Relaxed structures from a DFT study of a Si dangling bond (backed by three Si) near the interface of HfSiO4 on Si(001)

They can include metastable forms and reference structures, such as a clean host or a free molecule. Learned potentials proposed many of the starting structures, and made any amorphous part.

A periodic cell (H7Hf38O176Si246, net moment 1 μB), relaxed in HSE06:
467
Lattice="10.8885 10.8885 0 -10.8885 10.8885 0 -1.2979 0.0441 32.6726" pbc="T T T"
O 1.191 3.936 0.098
O 3.6 6.822 0.101
O 1.192 14.824 0.1
O 3.597 17.708 0.097
O -1.64 12.315 0.164
O 9.249 12.314 0.166
Si 4.824 5.77 0.446
Si 4.825 16.661 0.447
Si 0.245 5.227 0.475
Si -5.261 10.249 0.462
Si 5.612 10.261 0.469
Si 0.246 16.114 0.476
Si -3.463 8.659 0.647
Si -2.779 13.39 0.637
Si 8.11 13.391 0.637
Si 2.549 7.927 0.736
Si 7.396 8.688 0.714
Si -0.538 11.234 0.711
Si 10.358 11.238 0.707
Si 2.552 18.816 0.735
Si 2.273 2.888 0.766
Si 2.273 13.775 0.768
Si -1.564 4.184 1.742
Si -1.564 15.07 1.741
Si -4.441 6.876 1.804
Si 6.45 6.864 1.802
Si -4.401 12.131 1.771
Si 6.487 12.136 1.77
Si 3.841 4.153 1.913
Si -7.043 9.527 1.865
Si 3.835 9.529 1.867
Si -1.704 9.576 1.901
Si 9.202 9.573 1.898
Si 3.844 15.041 1.912
Si 1.041 1.417 2.064
Si 1.103 6.728 2.071
Si 1.038 12.303 2.063
Si 1.108 17.616 2.071
Si -3.003 5.492 3.099
Si -2.999 16.377 3.101
Si -0.333 8.177 3.233
Si -8.418 10.884 3.241
Si 2.464 10.883 3.245
Si -5.696 13.574 3.157
Si 5.194 13.575 3.159
Si -0.327 19.06 3.236
Si -0.313 2.852 3.301
Si -5.764 8.151 3.292
Si 5.123 8.152 3.285
Si -3.035 10.921 3.292
Si 7.853 10.918 3.282
Si -0.313 13.739 3.301
Si 2.505 5.43 3.395
Si 2.509 16.318 3.394
Si -4.327 14.974 4.501
Si 6.563 14.976 4.502
Si -1.699 6.82 4.571
Si -4.389 9.536 4.626
Si 1.077 9.525 4.579
Si 6.501 9.531 4.617
Si -7.08 12.276 4.58
Si -1.668 12.319 4.611
Si 3.809 12.274 4.58
Si 9.221 12.32 4.608
Si -1.698 17.708 4.571
Si 1.082 20.415 4.576
Si 1.08 4.106 4.691
Si 3.818 6.83 4.705
Si 1.081 14.993 4.69
Si 3.822 17.717 4.706
Si -0.278 10.922 5.922
Si 10.612 10.923 5.919
Si -5.672 16.317 5.944
Si 5.218 16.316 5.947
Si 2.444 2.712 5.984
Si -0.314 5.493 5.965
Si -3.025 8.171 5.969
Si 2.419 8.2 5.994
Si 7.864 8.171 5.967
Si -5.744 10.915 5.965
Si 5.148 10.912 5.959
Si 2.446 13.599 5.984
Si -3.015 13.662 5.962
Si 7.874 13.662 5.962
Si -0.312 16.38 5.964
Si 2.422 19.088 5.993
Si -1.651 4.119 7.334
Si -4.358 6.8 7.345
Si 1.05 6.839 7.324
Si -7.102 9.564 7.343
Si -1.639 9.554 7.281
Si 3.788 9.563 7.34
Si 9.251 9.554 7.278
Si -9.814 12.246 7.333
Si 1.075 12.245 7.334
Si -4.374 12.283 7.302
Si 6.515 12.282 7.3
Si -7.066 14.983 7.298
Si -1.65 15.007 7.333
Si 3.822 14.982 7.299
Si -4.358 17.688 7.343
Si 1.051 17.728 7.322
Si 2.442 5.467 8.636
Si -3.007 10.906 8.639
Si 7.882 10.905 8.636
Si 2.442 16.355 8.636
Si -0.286 2.741 8.68
Si -2.998 5.46 8.72
Si -5.737 8.179 8.686
Si -0.295 8.206 8.67
Si 5.152 8.179 8.684
Si -8.459 10.908 8.716
Si 2.431 10.907 8.715
Si -5.719 13.638 8.669
Si -0.286 13.629 8.68
Si 5.17 13.636 8.668
Si -2.998 16.349 8.718
Si -0.294 19.095 8.668
Si -1.674 1.372 10.017
Si 1.104 4.112 10.011
Si -7.118 6.817 10.033
Si 3.771 6.818 10.033
Si -1.637 6.853 10.042
Si -4.349 9.549 10.024
Si 6.54 9.548 10.022
Si -7.068 12.289 10.027
Si -1.674 12.261 10.018
Si 3.821 12.289 10.027
Si 1.105 15 10.011
Si -1.636 17.741 10.04
Si -4.379 4.093 10.06
Si -9.826 9.529 10.053
Si 1.063 9.529 10.053
Si -4.379 14.982 10.06
Si -3.039 2.7 11.41
Si -5.749 5.472 11.398
Si -0.253 5.486 11.358
Si -8.467 8.167 11.422
Si -3.005 8.191 11.414
Si 2.422 8.167 11.422
Si -11.208 10.897 11.369
Si -5.707 10.924 11.373
Si -0.319 10.897 11.369
Si 5.183 10.923 11.372
Si -3.039 13.589 11.41
Si -8.398 13.67 11.378
Si 2.491 13.67 11.378
Si -5.749 16.361 11.398
Si -0.253 16.375 11.358
Si -3.004 19.079 11.413
Si -1.642 4.117 12.647
Si -9.788 12.269 12.62
Si 1.101 12.269 12.62
Si -1.642 15.006 12.647
Si -7.057 9.557 12.705
Si 3.832 9.557 12.705
Si -4.396 6.832 12.752
Si 1.07 6.802 12.807
Si -1.66 9.56 12.787
Si -4.404 12.243 12.83
Si 6.485 12.242 12.83
Si -7.059 15.011 12.814
Si 3.829 15.011 12.814
Si -4.396 17.721 12.751
Si 1.07 17.69 12.807
Si -1.66 20.448 12.787
Si -0.235 2.759 13.915
Si -0.234 13.647 13.914
Si -3.034 5.404 14.026
Si -8.444 10.933 13.989
Si 2.445 10.933 13.989
Si -3.034 16.293 14.026
Si -5.721 8.246 14.128
Si -0.321 8.173 14.143
Si 5.168 8.246 14.128
Si -0.321 19.061 14.143
Si 2.47 5.477 14.19
Si -3.047 10.862 14.196
Si 7.842 10.861 14.196
Si -5.736 13.635 14.226
Si 5.153 13.635 14.226
Si 2.47 16.365 14.19
Si -1.584 1.448 15.27
Si -1.583 12.337 15.27
Si 1.056 4.04 15.397
Si -1.8 6.827 15.412
Si -9.738 9.56 15.371
Si 1.151 9.56 15.371
Si 1.056 14.928 15.397
Si -1.8 17.716 15.412
Si -7.031 6.875 15.53
Si 3.858 6.875 15.53
Si -7.22 12.275 15.489
Si 3.669 12.275 15.489
Si -4.28 4.074 15.553
Si -4.28 14.963 15.553
Si -4.369 9.49 15.671
Si 6.52 9.489 15.672
Si -0.499 5.304 16.562
Si -11.023 11.078 16.563
Si -0.134 11.078 16.563
Si -0.499 16.193 16.562
Si -5.261 5.876 16.688
Si -5.26 16.764 16.688
Si -2.528 2.967 16.782
Si -8.153 8.532 16.805
Si 2.736 8.532 16.805
Si -5.996 10.792 16.812
Si 4.892 10.792 16.812
Si -2.528 13.856 16.782
Si -3.56 7.543 16.874
Si -8.886 13.328 16.864
Si 2.003 13.328 16.864
Si -3.56 18.431 16.874
O -1.522 4.2 17.217
O -1.522 15.089 17.217
O -9.991 12.151 17.313
O 0.898 12.151 17.313
O -7.051 9.649 17.507
O 3.838 9.649 17.507
H -0.901 10.335 17.592
H -0.901 21.223 17.592
O 0.308 6.181 17.661
O 0.307 17.07 17.661
O -2.683 2.061 18.097
H -5.643 5.511 18.073
O -5.54 11.7 18.104
O 5.349 11.699 18.104
O -2.683 12.949 18.096
H -5.643 16.399 18.073
O -8.815 8.209 18.264
O 2.073 8.209 18.264
O -8.541 13.855 18.352
O 2.348 13.855 18.352
O -3.251 7.537 18.485
O -3.251 18.426 18.485
Hf 0.585 7.168 19.293
Hf 0.585 18.057 19.293
O -7.736 11.54 19.619
O 3.153 11.54 19.619
Si -6.105 11.893 19.601
Si 4.783 11.893 19.601
O -0.971 8.564 19.764
O -11.213 11.343 19.825
O -0.324 11.343 19.825
O -0.972 19.452 19.764
Hf -7.694 9.424 19.883
Hf 3.195 9.424 19.883
Hf -2.058 1.731 19.953
O -1.075 5.89 20.007
Hf -2.057 12.619 19.952
Hf -9.366 13 19.988
Hf 1.522 13 19.988
O -1.075 16.779 20.007
O -6.739 7.741 20.067
O 4.15 7.74 20.066
O -0.117 3.264 20.154
O -5.802 13.344 20.217
O 5.086 13.344 20.217
O -0.117 14.153 20.153
O 1.951 6.26 20.305
O -9.619 9.226 20.318
O 1.27 9.226 20.318
O -3.389 11.289 20.303
O 7.499 11.289 20.304
O -6.548 15.947 20.252
O 4.34 15.946 20.251
O 1.95 17.148 20.304
O -2.56 3.646 20.449
Hf -2.646 7.297 20.355
O -2.56 14.534 20.448
Hf -2.646 18.185 20.355
Si -0.229 9.848 20.494
O -5.691 10.546 20.47
O 5.198 10.546 20.471
Si -0.23 20.737 20.494
Si -1.173 4.396 20.721
Si 3.517 6.383 20.721
Si -1.173 15.284 20.721
Si 3.516 17.271 20.721
Si -6.639 14.518 21.002
Si 4.249 14.518 21.002
O -8.179 14.073 21.085
O 2.71 14.073 21.085
O -3.298 8.992 21.263
O 7.59 8.992 21.264
Si -4.27 10.369 21.438
Si 6.618 10.369 21.439
O -3.833 6.236 21.658
O -3.834 17.124 21.659
O -9.505 11.845 21.883
O 1.385 11.845 21.883
O -7.723 9.77 22.048
O 3.167 9.769 22.049
O -1.561 1.658 22.105
O -0.617 9.909 22.054
O -1.56 12.547 22.104
O -0.617 20.797 22.054
O -0.929 4.742 22.294
O -7.271 6.601 22.297
O 3.619 6.602 22.298
O -1.598 7.367 22.341
O -0.929 15.63 22.293
O -1.598 18.256 22.341
O -5.98 14.771 22.495
O 4.908 14.771 22.494
O -5.152 9.251 22.605
O 5.736 9.25 22.606
Si -8.23 11.189 22.711
Si 2.66 11.189 22.711
O -3.972 11.457 22.655
O 6.916 11.457 22.655
O -7.071 12.249 22.931
O 3.819 12.249 22.93
Si -2.869 12.558 23.121
Si 8.018 12.557 23.122
Si -1.229 6.045 23.215
Hf -3.543 8.009 23.187
Si -1.229 16.934 23.215
Hf -3.543 18.897 23.188
Hf -4.329 5.042 23.325
Hf -6.757 8.202 23.33
Hf 4.132 8.202 23.332
Hf -11.078 11.283 23.308
Hf -0.188 11.283 23.307
Hf -4.328 15.93 23.325
O -3.547 3.111 23.366
O -3.547 13.999 23.366
O -5.152 6.968 23.887
O 5.737 6.967 23.889
O -2.637 5.908 24.05
O -8.802 7.992 24.033
O 2.086 7.993 24.032
O -2.637 16.796 24.05
O -9.051 10.899 24.091
O 1.839 10.899 24.091
O 0.042 6.196 24.174
Hf -6.325 13.581 24.2
Hf 4.564 13.581 24.2
O 0.043 17.084 24.173
O -1.982 11.884 24.348
O 8.905 11.883 24.349
O -3.035 9.131 24.661
O 7.853 9.13 24.662
Si 1.336 6.824 24.885
Si 1.336 17.711 24.885
O -0.24 10.032 24.951
O -5.222 12.21 25.021
O 5.667 12.21 25.021
O -0.242 20.92 24.951
O -5.264 4.388 25.162
O 2.427 5.668 25.224
O -6.926 9.216 25.177
O 3.962 9.211 25.183
O -5.263 15.275 25.163
O 2.426 16.556 25.226
O -7.881 14.016 25.332
O 3.007 14.016 25.332
Hf -9.155 9.439 25.722
Hf 1.734 9.439 25.723
Hf -2.032 10.32 25.798
Hf 8.856 10.319 25.799
Si 2.523 4.394 26.216
O 0.951 7.688 26.196
Si 2.523 15.282 26.217
O 0.95 18.576 26.195
Si -4.983 11.994 26.579
Si 5.905 11.994 26.58
Si -6.376 9.283 26.703
Si 4.513 9.283 26.709
O 1.073 4.271 26.947
O -3.451 11.564 26.918
O 7.435 11.562 26.92
O 1.072 15.158 26.948
O -1.069 1.175 26.965
O -1.067 12.064 26.965
O -5.256 8.177 27.078
O 5.635 8.181 27.089
O -5.839 10.745 27.081
O 5.045 10.748 27.081
Hf -5.178 4.43 27.211
O -9.697 10.644 27.205
O 1.193 10.644 27.206
Hf -5.178 15.319 27.212
O -5.253 13.392 27.304
O 5.635 13.393 27.304
O -1.914 9.181 27.415
O -7.298 15.504 27.448
O 3.59 15.502 27.448
O -1.915 20.069 27.418
O -7.742 9.121 27.534
O 3.148 9.119 27.542
O -3.264 4.723 27.741
O -3.264 15.612 27.743
Si -10.689 11.665 27.827
Si 0.2 11.664 27.828
O -9.769 12.902 28.409
O 1.12 12.901 28.411
O -5.709 6.148 28.648
Si -5.104 7.657 28.63
Si 5.786 7.659 28.64
Hf -2.487 11.985 28.679
Hf 8.401 11.984 28.68
O -5.71 17.038 28.652
Hf 0.592 4.094 28.787
Hf 0.593 14.982 28.789
O -1.326 3.209 28.885
Si -2.422 8.896 28.911
O -1.326 14.097 28.887
Si -2.421 19.783 28.915
Si -2.247 4.596 28.988
O -3.52 7.693 29
Si -2.247 15.485 28.991
O -3.518 18.581 29.008
O -0.927 5.604 29.071
O -7.361 11.733 29.08
O 3.524 11.731 29.087
O -0.926 16.491 29.074
O -11.483 11.189 29.191
O -0.595 11.187 29.191
O -3.048 10.27 29.475
O 7.842 10.27 29.479
O -5.999 8.564 29.598
O 4.893 8.564 29.613
Si -8.59 12.582 29.587
Si 2.296 12.581 29.592
O -5.635 14.705 29.556
O 5.253 14.704 29.557
Hf 3.676 5.041 29.711
O 1.609 5.712 29.653
Hf -7.548 9.783 29.689
Hf 3.341 9.78 29.696
Hf 3.677 15.929 29.712
O 1.611 16.6 29.653
O -1.097 8.504 29.831
O -3.716 12.967 29.784
O 7.173 12.967 29.784
O -1.094 19.393 29.832
O -9.283 8.783 29.939
O 1.603 8.784 29.94
O -8.489 14.195 29.893
O 2.399 14.195 29.895
O -3.166 4.55 30.331
O -3.166 15.438 30.333
Si -4.337 3.4 30.434
Hf 0.165 7.012 30.412
Si -4.338 14.288 30.434
Hf 0.168 17.9 30.413
O -9.32 11.556 30.616
O 1.561 11.56 30.621
Hf -10.705 10.098 30.751
Hf 0.18 10.099 30.754
O 3.961 5.382 31.601
O -7.043 10.263 31.587
O 3.834 10.267 31.594
O 3.965 16.273 31.602
O -0.947 6.094 31.742
O -0.944 16.983 31.744
H -4.333 8.303 31.953
O -4.765 14.075 31.968
O 6.127 14.076 31.968
O 0.406 8.418 32.067
O -11.922 10.791 32.071
O -1.04 10.782 32.076
O 0.407 19.31 32.068
H -9.222 13.12 32.338
H 1.667 13.119 32.34

A periodic cell (H7Hf38O176Si246, charge -1), relaxed in HSE06:
467
Lattice="10.8885 10.8885 0 -10.8885 10.8885 0 -1.2979 0.0441 32.6726" pbc="T T T"
O 1.193 3.937 0.103
O 3.595 6.817 0.092
O 1.189 14.824 0.108
O 3.597 17.706 0.105
O -1.641 12.319 0.17
O 9.256 12.312 0.166
Si 7.553 8.549 0.328
Si 5.727 10.133 0.443
Si 0.245 5.225 0.484
Si 4.855 5.804 0.466
Si -5.262 10.251 0.474
Si 0.242 16.116 0.48
Si 4.823 16.657 0.458
Si -2.779 13.397 0.642
Si 8.103 13.369 0.644
Si 2.567 7.934 0.744
Si -3.464 8.66 0.656
Si -0.537 11.239 0.714
Si 10.327 11.198 0.725
Si 2.548 18.811 0.743
Si 2.273 2.889 0.778
Si 2.273 13.774 0.771
Si -1.569 4.173 1.739
Si 6.498 6.975 1.744
Si -1.574 15.086 1.745
Si -4.441 6.873 1.811
Si 9.103 9.526 1.842
Si -4.404 12.138 1.777
Si 6.485 12.085 1.753
Si 3.848 4.167 1.91
Si -7.049 9.529 1.871
Si 3.881 9.53 1.851
Si -1.702 9.578 1.905
Si 3.848 15.032 1.919
Si 1.027 1.407 2.056
Si 1.111 6.731 2.071
Si 1.044 12.298 2.068
Si 1.092 17.625 2.077
Si -3.001 5.485 3.1
Si 5.21 13.553 3.142
Si -3.029 16.417 3.069
Si -0.328 8.176 3.234
Si -8.426 10.89 3.243
Si 2.484 10.869 3.228
Si -5.701 13.584 3.16
Si -0.36 19.091 3.205
Si -0.316 2.846 3.303
Si 5.134 8.137 3.276
Si -5.767 8.151 3.295
Si -3.036 10.925 3.293
Si 7.866 10.905 3.272
Si -0.315 13.743 3.293
Si 2.509 5.432 3.399
Si 2.504 16.32 3.388
Si -4.324 14.993 4.486
Si 6.559 14.967 4.496
Si -1.698 6.819 4.568
Si -4.391 9.537 4.626
Si 1.085 9.529 4.573
Si 6.5 9.533 4.606
Si -7.082 12.278 4.579
Si -1.667 12.324 4.609
Si 3.812 12.271 4.571
Si 9.211 12.315 4.604
Si -1.701 17.714 4.552
Si 1.067 20.413 4.563
Si 1.078 4.106 4.686
Si 3.821 6.838 4.702
Si 1.079 14.995 4.687
Si 3.817 17.716 4.705
Si -0.275 10.923 5.916
Si 10.609 10.926 5.914
Si -5.675 16.32 5.94
Si 5.218 16.314 5.941
Si 2.442 2.713 5.983
Si -0.315 5.493 5.964
Si -3.025 8.171 5.967
Si 2.418 8.199 5.993
Si 7.862 8.173 5.957
Si -5.746 10.919 5.963
Si 5.15 10.91 5.953
Si 2.448 13.597 5.974
Si -3.019 13.673 5.951
Si 7.876 13.663 5.96
Si -0.32 16.388 5.952
Si 2.413 19.093 5.984
Si -1.654 4.122 7.332
Si -4.361 6.8 7.341
Si 1.047 6.843 7.322
Si -7.106 9.564 7.337
Si -1.638 9.556 7.277
Si 3.788 9.566 7.336
Si 9.249 9.553 7.272
Si -9.817 12.245 7.33
Si 1.076 12.248 7.329
Si -4.373 12.29 7.296
Si 6.514 12.282 7.296
Si -7.066 14.986 7.295
Si -1.65 15.011 7.326
Si 3.821 14.982 7.294
Si -4.358 17.691 7.336
Si 1.048 17.728 7.315
Si 2.44 5.469 8.633
Si -3.008 10.909 8.633
Si 7.882 10.906 8.632
Si 2.44 16.357 8.63
Si -0.288 2.742 8.677
Si -3 5.463 8.719
Si -5.739 8.181 8.681
Si -0.298 8.208 8.668
Si 5.152 8.18 8.68
Si -8.461 10.909 8.713
Si 2.431 10.908 8.711
Si -5.72 13.639 8.667
Si -0.287 13.632 8.673
Si 5.17 13.637 8.665
Si -2.999 16.351 8.713
Si -0.296 19.096 8.663
Si -1.675 1.373 10.014
Si 1.103 4.113 10.008
Si -7.119 6.818 10.029
Si 3.771 6.819 10.03
Si -1.64 6.856 10.041
Si 6.539 9.549 10.019
Si -4.35 9.551 10.019
Si -7.068 12.29 10.025
Si -1.673 12.263 10.013
Si 3.82 12.291 10.025
Si 1.103 15.002 10.007
Si -1.637 17.742 10.036
Si -4.381 4.094 10.057
Si -9.827 9.529 10.05
Si 1.063 9.531 10.051
Si -4.379 14.984 10.056
Si -3.04 2.702 11.408
Si -5.751 5.474 11.396
Si -0.255 5.488 11.356
Si -8.468 8.168 11.419
Si -3.007 8.194 11.413
Si 2.421 8.169 11.419
Si -11.209 10.898 11.367
Si -5.707 10.925 11.371
Si -0.32 10.899 11.367
Si 5.182 10.924 11.369
Si -3.039 13.591 11.408
Si -8.399 13.672 11.376
Si 2.489 13.672 11.375
Si -5.749 16.363 11.395
Si -0.254 16.376 11.355
Si -3.005 19.08 11.41
Si -1.643 4.119 12.645
Si -9.789 12.27 12.618
Si 1.1 12.271 12.619
Si -1.642 15.007 12.645
Si -7.058 9.558 12.703
Si 3.831 9.559 12.703
Si -4.396 17.722 12.75
Si -4.398 6.834 12.75
Si 1.069 6.803 12.805
Si -1.661 9.562 12.786
Si -4.404 12.244 12.828
Si 6.484 12.243 12.828
Si -7.059 15.012 12.812
Si 3.828 15.012 12.812
Si 1.069 17.691 12.805
Si -1.661 20.449 12.785
Si -0.235 2.76 13.913
Si -0.235 13.648 13.914
Si -3.034 5.405 14.025
Si -8.445 10.933 13.988
Si 2.444 10.934 13.988
Si -3.034 16.293 14.025
Si -5.721 8.247 14.127
Si -0.321 8.174 14.142
Si 5.168 8.248 14.127
Si -0.321 19.062 14.142
Si 2.469 5.478 14.188
Si -3.047 10.863 14.196
Si 7.841 10.862 14.195
Si -5.736 13.636 14.225
Si 5.152 13.636 14.225
Si 2.469 16.366 14.189
Si -1.584 1.449 15.269
Si -1.583 12.338 15.271
Si 1.056 4.04 15.397
Si -1.8 6.828 15.412
Si -9.737 9.56 15.371
Si 1.151 9.56 15.371
Si 1.056 14.929 15.398
Si -1.8 17.716 15.412
Si -7.031 6.876 15.53
Si 3.858 6.876 15.53
Si -7.22 12.276 15.489
Si 3.669 12.276 15.489
Si -4.28 4.075 15.553
Si -4.279 14.963 15.553
Si -4.369 9.49 15.672
Si 6.52 9.49 15.672
Si -0.499 5.304 16.562
Si -11.023 11.079 16.562
Si -0.134 11.079 16.563
Si -0.499 16.193 16.562
Si -5.261 5.877 16.687
Si -5.26 16.766 16.687
Si -2.528 2.967 16.781
Si -8.152 8.533 16.806
Si 2.736 8.533 16.806
Si -5.996 10.792 16.813
Si 4.892 10.792 16.813
Si -2.528 13.856 16.784
Si -3.559 7.543 16.876
Si -8.885 13.328 16.864
Si 2.003 13.328 16.866
Si -3.559 18.432 16.876
O -1.522 4.2 17.218
O -1.523 15.089 17.22
O -9.992 12.152 17.314
O 0.897 12.151 17.314
O -7.05 9.65 17.51
O 3.838 9.65 17.51
H -0.9 10.335 17.592
H -0.902 21.225 17.592
O 0.307 6.18 17.662
O 0.308 17.069 17.662
O -2.681 2.06 18.097
H -5.644 5.513 18.073
O -5.539 11.7 18.106
O 5.349 11.701 18.105
O -2.68 12.95 18.099
H -5.644 16.401 18.073
O -8.814 8.208 18.266
O 2.074 8.208 18.265
O -8.541 13.853 18.354
O 2.348 13.852 18.355
O -3.251 7.535 18.488
O -3.25 18.424 18.488
Hf 0.586 7.167 19.293
Hf 0.587 18.055 19.294
O -7.734 11.539 19.622
O 3.154 11.539 19.622
Si -6.104 11.892 19.603
Si 4.785 11.892 19.603
O -0.97 8.562 19.766
O -11.21 11.34 19.826
O -0.323 11.341 19.827
O -0.968 19.45 19.765
Hf -7.691 9.423 19.885
Hf 3.197 9.423 19.885
Hf -2.055 1.728 19.953
O -1.075 5.889 20.008
Hf -2.055 12.617 19.956
Hf -9.364 12.998 19.991
Hf 1.525 12.998 19.993
O -1.072 16.777 20.01
O -6.737 7.738 20.069
O 4.15 7.739 20.071
O -0.115 3.264 20.155
O -5.801 13.342 20.221
O 5.088 13.342 20.222
O -0.114 14.152 20.157
O 1.952 6.258 20.304
O -9.615 9.224 20.321
O 1.271 9.224 20.32
O -3.388 11.287 20.304
O 7.502 11.287 20.303
O -6.547 15.944 20.254
O 4.344 15.944 20.257
O 1.954 17.146 20.304
O -2.559 3.643 20.446
Hf -2.647 7.294 20.359
O -2.557 14.533 20.449
Hf -2.645 18.182 20.358
Si -0.228 9.846 20.497
O -5.689 10.545 20.471
O 5.201 10.544 20.471
Si -0.226 20.734 20.496
Si -1.173 4.394 20.721
Si 3.517 6.38 20.724
Si -1.171 15.282 20.724
Si 3.519 17.269 20.724
Si -6.637 14.516 21.007
Si 4.252 14.516 21.009
O -8.177 14.072 21.087
O 2.712 14.072 21.089
O -3.297 8.991 21.265
O 7.596 8.992 21.264
Si -4.268 10.368 21.441
Si 6.622 10.367 21.44
O -3.833 6.234 21.662
O -3.83 17.122 21.659
O -9.502 11.844 21.885
O 1.387 11.843 21.885
O 3.169 9.77 22.049
O -1.558 1.657 22.102
O -7.719 9.77 22.05
O -0.616 9.906 22.056
O -1.559 12.544 22.105
O -0.614 20.795 22.055
O -0.932 4.739 22.293
O -7.27 6.6 22.3
O 3.617 6.597 22.3
O -1.598 7.365 22.341
O -0.927 15.628 22.296
O -1.594 18.254 22.343
O -5.978 14.769 22.499
O 4.91 14.768 22.501
O -5.15 9.25 22.606
O 5.741 9.25 22.602
Si -8.226 11.19 22.714
Si 2.661 11.188 22.715
O -3.97 11.457 22.656
O 6.92 11.457 22.654
O -7.068 12.251 22.932
O 3.819 12.251 22.933
Si -2.866 12.556 23.124
Si 8.024 12.557 23.122
Si -1.229 6.043 23.215
Hf -3.542 8.008 23.192
Si -1.227 16.932 23.217
Hf -3.539 18.897 23.19
Hf -4.328 5.039 23.335
Hf -6.756 8.202 23.334
Hf 4.135 8.202 23.33
Hf -11.074 11.28 23.312
Hf -0.187 11.277 23.315
Hf -4.328 15.928 23.334
O -3.541 3.11 23.367
O -3.54 14 23.367
O -5.151 6.968 23.891
O 5.74 6.968 23.887
O -8.799 7.991 24.034
O 2.095 7.989 24.037
O -2.634 5.907 24.053
O -9.047 10.898 24.093
O 1.84 10.897 24.094
O -2.634 16.795 24.052
O 0.048 6.193 24.165
Hf -6.328 13.582 24.21
Hf 4.563 13.579 24.21
O 0.046 17.083 24.173
O 8.911 11.885 24.348
O -1.981 11.883 24.35
O -3.035 9.132 24.662
O 7.859 9.134 24.659
Si 1.337 6.822 24.886
Si 1.339 17.711 24.887
O -0.243 10.029 24.95
O -5.225 12.207 25.022
O 5.661 12.202 25.025
O -0.239 20.919 24.952
O -5.261 4.383 25.167
O 2.423 5.663 25.227
O -6.921 9.215 25.177
O 3.979 9.223 25.163
O -5.265 15.273 25.164
O 2.428 16.556 25.227
O -7.889 14.013 25.334
O 3.004 14.016 25.334
Hf -9.15 9.439 25.73
Hf 1.746 9.433 25.734
Hf -2.029 10.318 25.806
Hf 8.86 10.321 25.806
Si 2.519 4.392 26.223
O 0.941 7.686 26.191
Si 2.522 15.282 26.221
O 0.95 18.575 26.196
Si -4.983 11.991 26.582
Si 5.904 11.986 26.584
Si -6.376 9.28 26.706
Si 4.514 9.274 26.697
O -3.452 11.562 26.92
O 7.44 11.568 26.916
O 1.071 15.161 26.948
O -1.065 1.175 26.966
O 1.068 4.271 26.952
O -1.071 12.063 26.968
O -5.257 8.174 27.079
O 5.627 8.159 27.064
O -5.84 10.742 27.083
O 5.057 10.732 27.087
Hf -5.179 4.424 27.228
O -9.696 10.65 27.202
O 1.187 10.652 27.196
Hf -5.184 15.317 27.227
O -5.26 13.389 27.302
O 5.624 13.385 27.303
O -1.914 9.176 27.419
O -7.301 15.501 27.448
O 3.59 15.502 27.449
O -1.908 20.07 27.416
O -7.747 9.119 27.528
O 3.131 9.115 27.499
O -3.264 4.717 27.748
O -3.265 15.605 27.743
Si -10.687 11.667 27.833
Si 0.198 11.666 27.831
O -9.766 12.903 28.415
O 1.118 12.904 28.412
Si -5.105 7.657 28.633
Si 5.787 7.653 28.623
O -5.712 6.149 28.652
Hf -2.487 11.982 28.685
Hf 8.403 11.985 28.684
O -5.709 17.033 28.651
Hf 0.594 4.097 28.797
Hf 0.592 14.984 28.792
O -1.323 3.206 28.892
Si -2.419 8.891 28.918
O -1.325 14.094 28.888
Si -2.422 19.782 28.914
Si -2.244 4.594 28.998
O -3.521 7.691 29.003
Si -2.246 15.482 28.991
O -3.517 18.578 28.98
O -0.926 5.601 29.078
O -7.362 11.735 29.084
O 3.522 11.734 29.085
O -0.927 16.489 29.069
O -11.481 11.19 29.194
O -0.595 11.184 29.192
O -3.049 10.267 29.476
O 7.841 10.271 29.467
O -6.002 8.568 29.595
O 4.884 8.572 29.567
Si -8.59 12.583 29.596
Si 2.295 12.583 29.594
O -5.633 14.705 29.552
O 5.256 14.708 29.555
Hf 3.677 5.045 29.734
O 1.612 5.713 29.658
Hf -7.552 9.787 29.704
Hf 3.345 9.787 29.718
Hf 3.674 15.931 29.722
O 1.612 16.602 29.652
O -1.097 8.501 29.84
O -3.719 12.966 29.782
O 7.169 12.97 29.777
O -1.096 19.393 29.832
O -9.283 8.787 29.941
O 1.601 8.787 29.936
O -8.488 14.195 29.902
O 2.399 14.197 29.895
O -3.166 4.548 30.337
O -3.164 15.433 30.333
Si -4.338 3.397 30.441
Hf 0.174 7.016 30.431
Si -4.339 14.287 30.436
Hf 0.167 17.904 30.419
O -9.319 11.553 30.62
O 1.558 11.566 30.623
Hf -10.714 10.101 30.765
Hf 0.185 10.1 30.763
O 3.963 5.381 31.61
O 3.821 10.24 31.593
O -7.041 10.261 31.594
O 3.963 16.273 31.607
O -0.945 6.095 31.749
O -0.934 16.974 31.74
H -4.338 8.306 31.96
O -4.767 14.069 31.967
O 6.125 14.068 31.971
O 0.411 8.425 32.075
O -11.924 10.787 32.083
O -1.049 10.787 32.072
O 0.411 19.305 32.068
H -9.219 13.124 32.349
H 1.664 13.124 32.338
